Relaxed point defects in Bi2WO6 (C2/m)

Each is one defect in a periodic cell, named by the atoms that it adds and removes. Nearby atoms may have rearranged, and its site needn't be the most stable one. Unless it was free, the lattice is the bulk crystal's, which may come from another functional.

One interstitial He atom (Bi8HeO24W4), relaxed in r2SCAN with the lattice free:
37
Lattice="-0.0507 7.6326 -0.003 -1.7655 0.0085 8.1079 8.2521 -5.7797 -0.0002" pbc="T T T"
Bi 2.578 3.776 0.452
Bi 2.632 -0.09 0.661
O 3.766 1.811 0.918
O 3.964 -1.857 0.977
O 6.289 0.29 1.282
O 6.281 -4.319 1.356
O 0.862 2.113 1.435
O 0.877 5.509 1.466
W 7.654 -3.729 2.428
O 7.196 -1.957 2.401
W -0.556 5.889 2.443
O -0.168 0.024 2.673
O 3.163 -0.149 2.896
O 3.22 3.88 3.055
Bi 4.54 -1.913 3.231
Bi 4.521 1.923 3.18
O 6.136 0.209 3.929
O 6.16 -4.102 3.963
O 0.3 2.149 4.158
O 0.262 5.451 4.174
Bi 1.901 -0.022 4.859
Bi 1.889 3.753 4.919
O 3.192 1.801 5.033
O 3.28 -1.793 5.18
O 6.589 -1.986 5.457
W 6.967 -0.221 5.661
O -0.706 -0.005 5.69
W -1.192 1.76 5.692
O 5.626 -4.137 6.719
O 5.568 0.22 6.662
O 0.175 2.365 6.755
O 0.132 5.364 6.802
O 2.451 -0.083 7.107
O 2.645 3.865 7.186
Bi 3.764 -1.831 7.431
Bi 3.875 1.903 7.666
He 6.42 -1.957 8.023
